Relaxed structures from a DFT study of these cases:
- W on In's site with added H near the interface of amorphous HfO2 on amorphous In3GaZn2O8
- W on In's site near the interface of amorphous HfO2 on amorphous In3GaZn2O8

They can include metastable forms and reference structures, such as a clean host or a free molecule. Learned potentials proposed many of the starting structures, and made any amorphous part.

A periodic cell (Ga10HHf40In29O160WZn20, charge +2), relaxed in r2SCAN:
261
Lattice="11 0 0 0 11 0 0 0 26.6804" pbc="T T T"
In 1.735 9.237 0.234
O 4.362 5.734 0.342
O 5.115 10.982 0.482
Ga 0.84 4.08 0.731
O 3.475 8.251 0.74
O 10.522 5.398 0.919
Zn 5.163 1.848 1.044
In 9.641 1.81 0.964
O 0.405 7.8 1.149
O 7.018 5.263 1.441
Zn 6.92 7.341 1.388
O 7.407 9.661 1.501
O 8.858 7.333 1.606
In 9.612 9.387 1.794
In 1.944 0.952 1.884
O 0.621 2.595 1.909
O 1.959 5.06 1.95
In 4.921 9.488 1.938
O 0.708 10.241 1.86
In 3.674 6.506 2.12
In 8.907 5.237 2.332
Zn 7.244 0.388 2.352
O 3.627 2.144 2.355
Ga 0.744 6.444 2.401
O 9.247 0.39 2.518
Zn 5.941 4.078 2.468
O 6.431 2.229 2.565
O 9.162 3.17 2.754
O 5.425 7.593 2.759
O 3.177 10.422 2.857
Zn 3.042 3.78 3.181
O 2.121 7.324 3.324
O 4.612 5.001 3.464
In 1.557 9.267 3.587
O 5.809 10.658 3.599
O 10.539 5.88 3.672
Zn 4.288 0.866 3.775
O 10.295 9.056 3.878
Zn 7.806 2.39 3.985
In 0.021 3.326 3.958
O 7.926 5.596 4.224
O 0.678 1.237 4.29
In 9.983 0.054 4.563
In 5.835 6.556 4.61
O 1.9 3.884 4.701
In 9.314 7.341 4.677
O 8.055 0.637 4.996
O 7.36 8.046 4.971
In 6.7 9.9 5.354
O 3.566 1.314 5.469
O 9.779 3.565 5.605
O 3.886 6.908 5.605
O 1.939 9.517 5.616
O 7.079 3.037 5.702
Ga 8.107 4.601 5.813
In 2.669 5.226 6.056
In 1.61 0.994 6.168
O 6.332 5.449 6.297
Ga 3.349 8.49 6.333
O 4.821 9.646 6.423
O 10.055 7.857 6.575
O 10.737 10.9 6.595
Ga 4.348 0.394 6.851
Zn 5.51 3.572 6.87
In 7.704 1.405 6.985
Zn 0.538 9.052 7.017
O 0.989 5.38 7.254
O 7.52 10.329 7.27
O 5.628 1.548 7.427
O 8.835 5.237 7.44
O 3.828 4.276 7.464
In 10.606 3.851 7.588
O 2.85 0.255 7.905
O 0.94 2.158 7.884
Ga 9.251 6.95 7.908
O 2.423 8.127 7.911
O 9.189 2.248 8.118
Zn 6.463 6.048 8.057
In 10.488 0.569 8.589
Zn 1.44 6.559 8.664
O 6.347 4.133 8.799
O 7.653 7.502 8.751
O 0.51 9.67 9.022
In 7.117 9.588 9.119
Zn 2.253 1.982 9.301
O 10.522 6.945 9.312
Zn 5.505 1.403 9.407
In 4.275 4.576 9.507
In 2.659 9.853 9.459
O 5.252 6.507 9.599
O 7.371 1.349 9.745
In 8.053 3.419 9.724
O 4.077 2.545 9.831
O 10.078 4.233 9.774
O 9.047 9.998 9.942
O 5.263 10.474 9.855
O 2.578 5.917 10.142
Ga 10.37 8.659 10.171
O 10.651 1.046 10.609
In 3.778 7.66 10.57
O 2.52 0.518 10.709
Ga 9.791 5.826 10.849
In 6.864 6.877 10.917
O 1.742 3.115 11.025
In 8.669 0.736 11.238
O 7.966 5.196 11.171
O 9.124 7.579 11.308
O 6.712 8.903 11.276
In 10.748 2.981 11.534
O 0.695 8.176 11.496
Ga 5.676 10.47 11.701
O 8.656 2.758 11.805
In 3.653 2.172 11.888
O 4.021 4.327 11.934
In 1.988 5.006 11.972
Zn 1.177 0.436 12.059
O 10.826 5.109 12.239
O 5.503 1.242 12.344
O 5.088 6.909 12.422
In 8.402 8.861 12.771
O 7.625 10.82 12.752
H 3.256 7.219 12.933
Zn 7.98 4.157 12.958
O 2.067 9.808 12.979
O 10.908 1.461 13.188
Ga 4.909 5.23 13.241
O 2.416 6.883 13.294
W 0.743 8.534 13.286
O 10.293 9.672 13.387
O 2.682 1.346 13.525
O 5.137 10.017 13.521
O 6.246 4.114 13.743
O 1.502 3.983 13.813
O 10.81 7.116 13.949
Zn 5.612 8.123 13.94
O 7.457 7.659 14.053
Zn 3.314 10.594 14.24
Hf 6.31 0.65 14.291
Zn 9.891 0.4 14.534
O 8.909 4.84 14.473
Hf 10.951 5.147 14.542
Hf 1.231 2.149 14.722
O 4.266 5.423 14.993
O 1.656 8.517 15.069
O 8.155 0.503 15.233
O 5.036 1.997 15.159
O 10.621 3.21 15.427
Zn 8.249 6.664 15.468
O 0.511 0.246 15.588
Hf 2.987 7.012 15.616
O 4.706 8.144 15.628
Hf 5.691 3.95 15.771
O 1.47 5.721 15.987
O 5.894 10.835 16.14
O 3.094 10.684 16.176
O 2.429 2.382 16.315
O 7.376 2.763 16.25
O 6.95 5.385 16.435
O 9.934 5.939 16.369
Hf 9.034 3.958 16.556
Hf 1.284 9.811 16.754
Hf 4.256 1.207 16.922
O 7.581 7.951 17.006
Hf 7.767 0.907 17.245
Hf 5.761 8.979 17.176
O 4.613 3.476 17.38
O 2.507 7.826 17.442
O 10.77 8.315 17.412
O 9.461 10.699 17.629
O 0.049 4.139 17.749
Hf 0.519 6.385 17.736
Hf 1.944 3.363 17.983
O 9.216 2.135 18.092
O 5.936 1.327 18.293
O 8.508 4.666 18.338
Hf 8.986 8.816 18.33
Hf 6.984 6.094 18.383
O 5.255 7.446 18.392
O 4.45 9.99 18.471
O 7.189 10.064 18.471
O 1.293 10.688 18.547
O 3.329 1.924 18.716
O 2.129 5.209 18.792
Hf 10.443 0.569 19.245
O 0.86 2.127 19.162
O 5.892 4.904 19.403
Hf 3.543 8.201 19.407
Hf 5.211 3.054 19.459
Hf 9.981 3.693 19.498
O 8.284 7.232 19.5
O 10.609 5.918 19.57
O 1.435 7.754 19.814
O 9.973 9.524 19.981
Hf 5.88 10.752 20.028
Hf 2.466 0.715 20.143
O 6.811 2.496 20.492
O 4.501 1.076 20.739
O 9.749 1.935 20.665
Hf 1.479 5.813 20.696
O 3.594 6.636 20.677
O 8.692 4.54 20.812
O 2.686 9.745 20.762
O 5.053 9.089 20.879
O 0.581 0.211 21.031
O 0.432 3.995 21.06
O 4.245 3.712 21.151
Hf 9.245 6.394 21.193
Hf 0.659 9.103 21.233
O 7.315 10.695 21.365
O 2.251 1.948 21.758
O 0.059 6.997 21.939
Hf 7.443 3.506 22.021
Hf 0.246 2.146 22.098
O 7.969 7.662 22.107
Hf 4.383 5.52 22.218
O 6.392 5.232 22.404
O 2.244 5.656 22.562
Hf 3.887 9.143 22.595
Hf 4.126 2.177 22.662
Hf 8.162 9.573 22.683
O 1.94 8.582 22.84
O 10.175 9.417 22.807
O 4.181 0.039 23.11
O 8.841 5.433 23.137
O 6.171 2.371 23.262
O 8.908 2.633 23.253
O 4.795 7.387 23.278
O 4.029 4.079 23.632
O 0.573 0.682 23.725
O 0.438 3.26 23.816
Hf 7.235 6.628 23.833
Hf 1.335 6.884 23.86
O 7.242 8.692 24.291
O 8.608 10.957 24.26
Hf 9.734 4.215 24.537
O 3.211 1.849 24.556
Hf 7.519 1.727 24.69
Hf 10.483 10.262 24.707
O 6.134 0.213 24.905
O 10.917 5.915 24.931
O 3.731 9.204 24.867
O 5.744 5.803 25.009
O 2.792 6.316 25.081
Hf 4.131 0.127 25.241
O 0.56 8.507 25.247
Hf 1.172 1.905 25.257
O 8.052 3.538 25.474
O 8.365 6.33 25.544
Hf 3.877 4.313 25.608
Hf 4.476 7.385 25.606
Hf 7.253 9.922 26.104
O 10.851 0.578 26.209
O 10.6 3.129 26.204
O 9.272 9.175 26.24
O 5.327 3.136 26.328
O 2.183 3.499 26.285
Zn 6.771 4.703 26.302
Hf 10.016 7.124 26.373
O 2.396 0.302 26.48
O 6.03 8.295 26.588
O 7.924 0.985 26.651

A periodic cell (Ga10HHf40In29O160WZn20, charge +3, net moment 1 μB), relaxed in r2SCAN:
261
Lattice="11 0 0 0 11 0 0 0 26.6804" pbc="T T T"
In 1.711 9.243 0.248
O 4.34 5.737 0.354
O 5.069 0.001 0.502
Ga 0.828 4.078 0.738
O 3.452 8.257 0.751
In 9.639 1.823 0.942
O 10.497 5.39 0.931
Zn 5.062 1.868 1.039
O 0.4 7.78 1.162
Zn 6.909 7.393 1.417
O 6.988 5.3 1.454
O 7.397 9.647 1.49
O 8.849 7.335 1.678
In 9.6 9.387 1.789
In 1.885 0.951 1.915
O 0.572 2.609 1.919
In 4.87 9.498 1.943
O 0.685 10.22 1.893
O 1.937 5.049 1.98
In 3.642 6.516 2.125
Zn 7.203 0.44 2.212
In 8.868 5.229 2.339
O 3.563 2.154 2.378
Zn 5.846 4.116 2.403
Ga 0.717 6.431 2.422
O 9.219 0.4 2.463
O 6.378 2.277 2.514
O 9.132 3.184 2.825
O 5.386 7.601 2.769
O 3.126 10.417 2.918
Zn 2.984 3.78 3.225
O 2.095 7.295 3.374
O 4.57 5.011 3.516
O 5.775 10.714 3.534
O 10.513 5.835 3.693
In 1.539 9.242 3.65
Zn 4.239 0.88 3.784
Zn 7.68 2.441 3.948
O 10.28 9.082 3.92
In 10.969 3.395 4
O 0.654 1.296 4.28
O 7.914 5.574 4.305
In 9.938 0.129 4.469
In 5.834 6.536 4.615
In 9.242 7.358 4.614
O 1.868 3.878 4.787
O 8 0.694 4.911
O 7.296 8.064 4.917
In 6.629 9.923 5.27
O 3.504 1.358 5.472
O 7.063 3.101 5.728
O 3.961 6.949 5.719
O 1.858 9.387 5.739
O 9.806 3.576 5.779
Ga 8.124 4.619 5.913
In 2.736 5.262 6.041
In 1.541 1.115 6.177
O 6.363 5.525 6.437
O 4.777 9.729 6.427
O 10.633 0.014 6.537
Ga 3.355 8.512 6.457
O 9.901 7.778 6.566
Zn 0.254 9.12 6.846
Ga 4.308 0.473 6.857
In 7.704 1.398 6.876
Zn 5.522 3.626 6.932
O 7.513 10.314 7.155
O 1.092 5.565 7.259
O 5.642 1.565 7.41
O 3.863 4.364 7.537
In 10.782 4.023 7.627
O 8.802 5.117 7.651
O 2.814 0.402 7.937
O 0.801 2.189 7.94
Zn 5.965 6.416 7.997
Ga 9.175 6.906 7.963
O 2.816 8.113 8.201
In 10.402 0.547 8.58
O 8.711 1.934 8.594
Zn 1.569 6.674 8.723
O 7.562 7.467 8.757
O 0.542 9.658 8.812
O 6.211 3.762 9.017
In 7.258 9.553 9.014
O 10.55 6.979 9.268
Zn 5.675 1.839 9.354
Zn 2.141 1.932 9.382
In 2.613 9.873 9.354
In 8.172 3.847 9.545
In 4.194 4.537 9.631
O 5.173 6.465 9.734
O 10.251 4.311 9.759
O 9.157 10.033 9.769
O 3.96 2.446 9.887
O 6.525 0.272 10.064
Ga 10.542 8.721 10.114
O 2.55 5.924 10.263
O 4.333 9.336 10.541
O 10.513 1.069 10.605
O 2.305 0.33 10.836
Ga 9.94 5.967 10.882
In 6.84 6.979 10.922
In 8.412 0.814 10.966
O 1.685 3.025 11.085
O 8.116 5.412 11.122
In 3.658 7.481 11.214
O 1.174 8.264 11.226
O 6.931 9.008 11.269
O 9.478 7.764 11.37
O 8.447 2.841 11.493
In 10.633 2.992 11.5
Ga 5.558 10.359 11.575
In 3.569 2.053 11.946
Zn 0.797 0.408 12.028
O 4.031 4.256 11.952
H 2.732 10.081 12
In 1.989 4.904 12.055
O 5.427 1.111 12.341
O 10.828 5.069 12.264
O 5.312 6.86 12.502
In 8.614 9.041 12.736
O 2.748 9.484 12.787
O 8.063 0.046 12.873
Zn 7.997 4.19 12.865
O 10.84 9.759 13.013
O 2.505 6.838 13.123
W 1.04 8.35 13.141
O 10.799 1.634 13.201
Ga 4.938 5.18 13.239
O 2.59 1.157 13.542
O 5.397 9.96 13.552
O 6.293 4.074 13.706
O 10.887 7.151 13.764
O 1.543 3.927 13.867
O 7.714 7.78 14.018
Zn 5.841 8.099 14.009
Hf 6.377 0.614 14.267
Zn 3.47 10.512 14.289
Zn 9.786 0.51 14.434
O 8.937 4.815 14.403
Hf 10.974 5.109 14.534
Hf 1.224 2.079 14.753
O 1.778 8.618 14.883
O 4.299 5.39 14.978
O 5.065 1.973 15.114
O 8.157 0.413 15.345
O 10.642 3.226 15.444
Zn 8.319 6.692 15.448
O 0.434 0.213 15.524
Hf 3.051 7.006 15.467
O 4.766 8.127 15.595
Hf 5.745 3.913 15.743
O 1.487 5.8 15.9
O 5.877 10.845 16.15
O 7.41 2.744 16.231
O 3.087 10.696 16.172
O 2.437 2.386 16.317
O 9.979 5.943 16.301
O 7.009 5.373 16.384
Hf 9.04 3.969 16.542
Hf 1.278 9.818 16.726
Hf 4.29 1.214 16.907
O 7.594 7.943 16.992
Hf 5.779 8.989 17.172
Hf 7.785 0.907 17.284
O 4.667 3.438 17.346
O 2.492 7.844 17.317
O 10.78 8.328 17.352
O 0.093 4.172 17.734
Hf 0.592 6.418 17.702
O 9.47 10.71 17.677
Hf 1.968 3.367 17.986
O 9.243 2.164 18.086
O 5.949 1.316 18.311
O 8.539 4.696 18.316
Hf 6.998 6.1 18.346
Hf 9.003 8.815 18.32
O 5.256 7.441 18.365
O 4.458 9.983 18.466
O 7.197 10.044 18.472
O 1.301 10.699 18.5
O 3.356 1.931 18.713
O 2.171 5.236 18.755
O 0.88 2.131 19.152
Hf 10.464 0.581 19.252
O 5.908 4.9 19.357
Hf 3.56 8.197 19.382
Hf 5.234 3.052 19.454
Hf 10.011 3.713 19.478
O 10.632 5.941 19.54
O 8.281 7.234 19.487
O 1.457 7.758 19.751
O 10 9.497 19.973
Hf 5.887 10.739 20.029
Hf 2.49 0.714 20.13
O 6.83 2.507 20.495
O 4.514 1.066 20.742
O 9.775 1.954 20.665
Hf 1.495 5.823 20.672
O 3.6 6.643 20.672
O 2.693 9.739 20.742
O 8.714 4.544 20.8
O 5.055 9.076 20.868
O 0.601 0.207 21.017
O 0.467 4.007 21.031
O 4.264 3.713 21.145
Hf 9.254 6.403 21.166
Hf 0.674 9.097 21.214
O 7.329 10.69 21.358
O 2.269 1.946 21.746
O 0.074 7.007 21.91
Hf 7.461 3.516 22.022
Hf 0.273 2.156 22.089
O 7.98 7.659 22.103
Hf 4.383 5.518 22.215
O 6.394 5.234 22.4
O 2.245 5.66 22.549
Hf 3.89 9.139 22.588
Hf 4.139 2.174 22.663
Hf 8.172 9.568 22.678
O 1.945 8.58 22.831
O 10.185 9.425 22.798
O 4.183 0.035 23.113
O 8.84 5.426 23.13
O 6.179 2.373 23.262
O 8.902 2.631 23.267
O 4.798 7.387 23.278
O 4.026 4.076 23.628
O 0.575 0.685 23.721
O 0.439 3.266 23.808
Hf 7.234 6.623 23.826
Hf 1.337 6.883 23.849
O 7.249 8.682 24.285
O 8.602 10.946 24.275
Hf 9.727 4.212 24.535
O 3.21 1.847 24.56
Hf 7.511 1.725 24.694
Hf 10.488 10.26 24.699
O 6.124 0.209 24.922
O 10.915 5.918 24.928
O 3.72 9.198 24.867
O 5.739 5.807 25.014
O 2.788 6.309 25.074
Hf 4.118 0.119 25.247
Hf 1.172 1.905 25.256
O 0.559 8.504 25.251
O 8.049 3.53 25.491
Hf 3.861 4.321 25.602
O 8.364 6.319 25.551
Hf 4.468 7.386 25.606
Hf 7.259 9.901 26.085
O 10.844 0.576 26.205
O 10.598 3.132 26.195
O 9.274 9.154 26.244
O 5.312 3.163 26.347
O 2.173 3.503 26.293
Zn 6.775 4.718 26.305
Hf 10.02 7.111 26.372
O 2.378 0.305 26.496
O 6.018 8.3 26.578
O 7.904 0.98 26.671

A periodic cell (Ga10HHf40In29O160WZn20, charge +1, net moment 1 μB), relaxed in r2SCAN:
261
Lattice="11 0 0 0 11 0 0 0 26.6804" pbc="T T T"
O 4.342 5.725 0.336
In 1.726 9.243 0.254
O 5.097 10.974 0.48
Ga 0.831 4.082 0.73
O 3.47 8.248 0.731
O 10.506 5.394 0.907
Zn 5.122 1.848 1.037
In 9.623 1.825 0.955
O 0.399 7.786 1.131
O 6.998 5.277 1.435
Zn 6.912 7.366 1.399
O 7.407 9.653 1.485
O 8.854 7.333 1.595
In 9.613 9.381 1.799
O 0.584 2.605 1.895
O 0.707 10.215 1.886
In 1.894 0.951 1.953
O 1.941 5.04 1.976
In 4.89 9.491 1.95
In 3.666 6.494 2.121
Zn 7.242 0.393 2.327
O 3.592 2.152 2.345
In 8.886 5.247 2.329
Ga 0.734 6.446 2.397
O 9.245 0.391 2.486
O 6.4 2.233 2.545
Zn 5.921 4.085 2.458
O 9.133 3.181 2.752
O 5.409 7.591 2.751
O 3.159 10.417 2.899
Zn 3.026 3.771 3.232
O 2.116 7.321 3.307
O 4.596 4.996 3.471
O 5.808 10.67 3.565
O 10.532 5.867 3.668
In 1.561 9.253 3.658
Zn 4.304 0.888 3.751
O 10.293 9.066 3.894
Zn 7.761 2.417 3.974
In 10.992 3.382 3.952
O 0.704 1.265 4.235
O 7.915 5.597 4.233
In 9.988 0.099 4.526
In 5.828 6.556 4.62
In 9.296 7.35 4.683
O 1.889 3.825 4.778
O 7.339 8.059 4.926
O 8.051 0.671 4.957
In 6.7 9.919 5.328
O 3.566 1.374 5.426
O 9.797 3.605 5.64
O 3.894 6.893 5.618
O 7.078 3.069 5.705
O 1.915 9.348 5.709
Ga 8.109 4.627 5.842
In 2.68 5.221 6.093
In 1.6 1.244 6.156
O 6.34 5.479 6.336
Ga 3.397 8.458 6.415
O 4.81 9.692 6.379
O 10.759 0.034 6.557
O 9.993 7.904 6.584
Ga 4.332 0.435 6.801
Zn 5.52 3.592 6.902
Zn 0.413 9.165 6.949
In 7.722 1.422 6.959
O 7.553 10.343 7.22
O 1.012 5.475 7.285
O 5.633 1.558 7.41
O 3.826 4.266 7.512
O 8.836 5.272 7.47
In 10.611 3.933 7.628
O 2.833 0.367 7.863
O 0.931 2.25 7.931
Ga 9.228 6.993 7.939
Zn 6.406 6.098 8.096
O 2.788 8.092 8.139
O 9.164 2.283 8.153
In 10.493 0.587 8.588
Zn 1.515 6.637 8.699
O 6.34 4.126 8.82
O 7.629 7.558 8.766
O 0.591 9.654 8.934
In 7.14 9.701 9.101
Zn 2.262 1.993 9.335
O 10.541 6.964 9.315
Zn 5.48 1.389 9.38
In 2.778 9.887 9.356
In 4.285 4.591 9.557
O 7.338 1.171 9.702
In 8.05 3.418 9.715
O 5.256 6.524 9.673
O 5.1 10.413 9.745
O 10.098 4.252 9.79
O 4.088 2.539 9.876
O 9.135 10.018 9.854
Ga 10.441 8.689 10.143
O 2.583 5.919 10.207
O 10.655 1.047 10.614
O 2.528 0.453 10.738
In 3.78 7.625 10.798
Ga 9.802 5.845 10.852
In 6.928 6.986 10.9
O 1.754 3.085 11.07
In 8.647 0.701 11.227
O 7.982 5.239 11.165
O 9.134 7.62 11.3
O 6.799 9.082 11.272
In 10.737 2.987 11.523
O 0.728 8.178 11.489
Ga 5.463 10.378 11.61
O 8.618 2.752 11.736
In 3.666 2.151 11.925
Zn 1.107 0.43 12.036
O 4.038 4.312 11.961
In 2.007 4.998 12.024
H 2.671 9.532 12.064
O 5.539 1.135 12.28
O 10.825 5.104 12.256
O 5.285 6.879 12.441
In 8.526 8.894 12.822
Zn 7.997 4.18 12.922
O 2.185 9.748 12.883
O 7.922 10.894 12.955
O 10.886 1.474 13.187
Ga 4.967 5.233 13.224
W 0.774 8.252 13.329
O 2.197 6.833 13.383
O 10.479 9.632 13.404
O 2.686 1.301 13.546
O 5.138 9.979 13.498
O 6.272 4.08 13.738
O 1.506 3.936 13.821
O 10.534 7.109 13.936
Zn 5.642 8.101 13.953
O 7.512 7.797 14.147
Hf 6.351 0.581 14.27
Zn 3.337 10.569 14.277
Zn 9.839 0.318 14.46
O 8.914 4.809 14.475
Hf 10.968 5.116 14.535
Hf 1.207 2.105 14.726
O 4.271 5.417 14.959
O 1.613 8.6 15.04
O 5.093 1.971 15.126
O 8.157 0.52 15.339
O 10.641 3.233 15.432
Zn 8.293 6.674 15.458
Hf 2.97 6.984 15.483
O 0.454 0.264 15.607
O 4.671 8.133 15.612
Hf 5.722 3.936 15.755
O 1.463 5.723 15.975
O 5.855 10.79 16.109
O 3.059 10.69 16.187
O 2.429 2.378 16.305
O 7.38 2.79 16.314
O 6.956 5.399 16.413
O 9.952 5.941 16.365
Hf 9.047 3.973 16.557
Hf 1.237 9.829 16.758
Hf 4.263 1.211 16.891
O 7.573 7.934 17.033
Hf 5.752 8.958 17.158
Hf 7.778 0.924 17.286
O 4.617 3.446 17.348
O 2.462 7.796 17.385
O 10.751 8.323 17.407
Hf 0.556 6.411 17.733
O 9.464 10.699 17.676
O 0.058 4.139 17.751
Hf 1.944 3.355 17.975
O 9.235 2.14 18.117
O 5.914 1.305 18.284
O 8.515 4.678 18.337
Hf 8.971 8.814 18.343
Hf 6.985 6.091 18.366
O 5.236 7.424 18.374
O 4.443 9.956 18.461
O 7.177 10.056 18.466
O 1.283 10.687 18.558
O 3.328 1.913 18.703
O 2.143 5.197 18.792
O 0.865 2.125 19.17
Hf 10.444 0.571 19.268
Hf 5.206 3.042 19.442
O 5.882 4.889 19.366
Hf 3.527 8.18 19.366
Hf 9.991 3.697 19.497
O 8.274 7.225 19.508
O 10.614 5.916 19.564
O 1.426 7.742 19.783
O 9.966 9.507 20.001
Hf 5.867 10.727 20.018
Hf 2.468 0.709 20.138
O 6.814 2.496 20.473
O 4.5 1.063 20.731
O 9.753 1.94 20.684
Hf 1.479 5.805 20.69
O 3.585 6.635 20.67
O 2.684 9.731 20.743
O 8.693 4.537 20.808
O 5.051 9.071 20.87
O 0.585 0.203 21.042
O 4.25 3.704 21.14
O 0.437 3.997 21.062
Hf 9.245 6.392 21.188
Hf 0.66 9.094 21.226
O 7.311 10.686 21.349
O 2.255 1.946 21.752
O 0.061 6.998 21.931
Hf 7.44 3.501 22.009
Hf 0.255 2.146 22.106
O 7.971 7.66 22.102
Hf 4.378 5.515 22.209
O 6.388 5.227 22.391
O 2.241 5.654 22.557
Hf 3.887 9.133 22.582
Hf 4.125 2.168 22.659
Hf 8.167 9.573 22.672
O 1.941 8.577 22.83
O 10.18 9.415 22.807
O 4.169 0.032 23.103
O 8.834 5.431 23.128
O 6.167 2.365 23.247
O 8.898 2.635 23.253
O 4.798 7.379 23.267
O 4.024 4.072 23.62
O 0.572 0.684 23.731
O 0.435 3.26 23.815
Hf 7.225 6.628 23.825
Hf 1.332 6.885 23.857
O 8.603 10.959 24.25
O 7.241 8.693 24.274
Hf 9.726 4.212 24.533
O 3.207 1.846 24.555
Hf 7.507 1.724 24.688
Hf 10.478 10.258 24.709
O 6.121 0.21 24.901
O 10.908 5.916 24.918
O 3.729 9.195 24.855
O 5.733 5.795 25.002
O 2.787 6.31 25.069
Hf 4.116 0.117 25.244
O 0.563 8.509 25.243
Hf 1.168 1.897 25.272
O 8.042 3.536 25.472
O 8.356 6.324 25.531
Hf 3.871 4.306 25.597
Hf 4.468 7.381 25.607
Hf 7.247 9.916 26.095
O 10.84 0.571 26.212
O 10.59 3.125 26.189
O 9.265 9.168 26.224
O 5.32 3.128 26.312
O 2.169 3.511 26.274
Zn 6.764 4.706 26.301
Hf 10.008 7.123 26.362
O 2.385 0.307 26.49
O 7.911 0.983 26.641
O 6.033 8.284 26.564
